Relaxed structures: Im-3m Nb(110) on P41212 MgAs4(100)

11 cells of Nb(110) on 1 of MgAs4(100), with [1-13] along [010]; the film is strained by +2.5% and −1.1% in the plane and −1.2% along its normal. The learned potential PET-MAD placed the film on the substrate, for up to three pairs of terminations. DFT then relaxed up to 6 Å on each side of the interface, with the rest of the substrate held and the rest of the film rigid, and the same atoms of each slab alone.

The interface (As72Mg18Nb55), relaxed in r2SCAN+rVV10:
145
Lattice="5.4005 0 0 0 15.8457 0 0 0 48" pbc="T T F"
As 3.163 13.802 6.547
Mg 1.707 11.593 6.751
As 2.862 9.39 7.267
As 0.354 0.22 7.79
As 4.816 12.487 7.751
As 2.418 14.98 8.553
Mg 1.173 8.073 8.811
As 5.264 2.165 8.918
As 3.48 10.894 9.092
As 4.889 5.956 9.232
As 0.485 13.808 9.532
As 1.848 3.292 9.774
As 0.074 10.016 10.169
As 3.167 7.163 10.441
Mg 4.325 0.043 10.523
As 0.377 4.742 11.135
Mg 1.678 11.896 11.159
As 2.805 1.98 11.576
As 4.465 8.673 11.885
As 3.265 13.885 12.03
As 2.162 5.942 12.273
As 0.946 0.746 12.51
As 2.577 9.904 12.687
As 5.04 12.63 13.095
Mg 3.766 3.961 13.215
Mg 1.066 7.923 13.783
As 2.34 15.1 13.903
As 5.277 1.98 14.311
As 3.646 11.138 14.489
As 4.862 5.942 14.726
As 0.538 13.865 14.973
As 1.754 3.215 15.21
As 0.124 9.903 15.387
As 3.061 7.177 15.795
Mg 4.334 0 15.915
Mg 1.634 11.884 16.483
As 0.361 4.708 16.604
As 2.824 1.981 17.011
As 4.455 8.669 17.189
As 3.238 13.865 17.426
As 2.162 5.942 17.673
As 0.946 0.746 17.91
As 2.577 9.904 18.088
As 5.04 12.63 18.495
Mg 3.766 3.961 18.616
Mg 1.066 7.923 19.184
As 2.34 15.1 19.304
As 5.277 1.98 19.712
As 3.646 11.138 19.889
As 4.862 5.942 20.126
As 0.538 13.865 20.373
As 1.754 3.215 20.61
As 0.124 9.903 20.788
As 3.061 7.177 21.196
Mg 4.334 0 21.316
Mg 1.634 11.884 21.884
As 0.361 4.708 22.004
As 2.824 1.981 22.412
As 4.455 8.669 22.59
As 3.238 13.865 22.826
As 2.162 5.942 23.074
As 0.946 0.746 23.311
As 2.577 9.904 23.488
As 5.04 12.63 23.896
Mg 3.766 3.961 24.016
Mg 1.066 7.923 24.584
As 2.34 15.1 24.704
As 5.277 1.98 25.112
As 3.646 11.138 25.29
As 4.774 6.054 25.609
As 0.495 13.874 25.743
As 1.723 3.282 25.959
As 0.134 9.934 26.375
Mg 4.357 0.029 26.571
As 3.009 7.387 26.703
As 0.297 4.699 27.425
Mg 1.418 12.046 27.563
As 2.85 1.989 27.741
As 1.384 0.096 27.866
As 3.017 14.155 28.142
As 4.564 8.646 28.202
As 2.403 5.647 28.325
Mg 2.374 3.273 29.944
As 3.508 10.411 29.997
Mg 0.256 15.578 30.084
As 1.193 9.479 30.246
As 0.531 12.491 30.367
As 1.652 6.46 30.498
As 5.047 2.504 30.58
As 3.165 14.403 30.568
Nb 2.736 8.791 32.247
Nb 5.102 10.329 32.203
Nb 2.204 11.754 32.225
Nb 0.751 4.568 32.297
Nb 0.176 7.48 32.339
Nb 4.039 0.39 32.379
Nb 3.294 5.952 32.41
Nb 4.589 13.28 32.379
Nb 1.181 1.686 32.527
Nb 1.564 14.701 32.521
Nb 3.593 3.183 32.605
Nb 1.681 6.764 34.639
Nb 4.107 8.21 34.644
Nb 1.164 9.612 34.607
Nb 3.593 11.047 34.592
Nb 0.679 12.463 34.638
Nb 2.632 1.002 34.738
Nb 5.108 2.444 34.733
Nb 2.121 3.914 34.731
Nb 4.637 5.341 34.699
Nb 3.108 13.93 34.69
Nb 0.142 15.395 34.727
Nb 4.098 0.277 36.958
Nb 1.153 1.717 36.958
Nb 3.607 3.158 36.958
Nb 0.662 4.598 36.958
Nb 3.116 6.039 36.958
Nb 0.171 7.479 36.958
Nb 2.625 8.92 36.958
Nb 5.08 10.36 36.958
Nb 2.135 11.801 36.958
Nb 4.589 13.241 36.958
Nb 1.644 14.682 36.958
Nb 2.622 0.996 39.28
Nb 5.076 2.436 39.28
Nb 2.131 3.877 39.28
Nb 4.585 5.317 39.28
Nb 1.64 6.758 39.28
Nb 4.095 8.198 39.28
Nb 1.149 9.639 39.28
Nb 3.603 11.079 39.28
Nb 0.658 12.52 39.28
Nb 3.113 13.96 39.28
Nb 0.167 15.401 39.28
Nb 4.09 0.281 41.482
Nb 1.145 1.721 41.482
Nb 3.599 3.162 41.482
Nb 0.654 4.602 41.482
Nb 3.108 6.043 41.482
Nb 0.163 7.484 41.482
Nb 2.618 8.924 41.482
Nb 5.072 10.364 41.482
Nb 2.127 11.805 41.482
Nb 4.581 13.246 41.482
Nb 1.636 14.686 41.482

The strained slab of Im-3m Nb(110) alone (Nb55), relaxed in r2SCAN+rVV10:
55
Lattice="5.4005 0 0 0 15.8457 0 0 0 22.4" pbc="T T F"
Nb 4.12 0.32 6.681
Nb 1.171 1.76 6.678
Nb 3.627 3.198 6.676
Nb 0.681 4.641 6.678
Nb 3.136 6.079 6.679
Nb 0.191 7.52 6.679
Nb 2.648 8.962 6.68
Nb 5.1 10.399 6.679
Nb 2.158 11.842 6.68
Nb 4.612 13.282 6.68
Nb 1.666 14.722 6.681
Nb 2.654 1.032 8.88
Nb 5.108 2.473 8.881
Nb 2.162 3.912 8.88
Nb 4.617 5.352 8.881
Nb 1.671 6.793 8.882
Nb 4.127 8.233 8.882
Nb 1.181 9.674 8.882
Nb 3.636 11.115 8.883
Nb 0.691 12.555 8.882
Nb 3.146 13.996 8.883
Nb 0.2 15.437 8.882
Nb 4.132 0.305 11.2
Nb 1.186 1.745 11.2
Nb 3.641 3.186 11.2
Nb 0.695 4.626 11.2
Nb 3.15 6.067 11.2
Nb 0.204 7.507 11.2
Nb 2.659 8.948 11.2
Nb 5.114 10.388 11.2
Nb 2.168 11.829 11.2
Nb 4.623 13.269 11.2
Nb 1.677 14.71 11.2
Nb 2.655 1.024 13.522
Nb 5.11 2.464 13.522
Nb 2.164 3.905 13.522
Nb 4.619 5.345 13.522
Nb 1.673 6.786 13.522
Nb 4.128 8.226 13.522
Nb 1.182 9.667 13.522
Nb 3.637 11.107 13.522
Nb 0.691 12.548 13.522
Nb 3.146 13.988 13.522
Nb 0.2 15.429 13.522
Nb 4.124 0.309 15.724
Nb 1.178 1.749 15.724
Nb 3.633 3.19 15.724
Nb 0.687 4.63 15.724
Nb 3.142 6.071 15.724
Nb 0.196 7.512 15.724
Nb 2.651 8.952 15.724
Nb 5.106 10.393 15.724
Nb 2.16 11.833 15.724
Nb 4.615 13.274 15.724
Nb 1.669 14.714 15.724
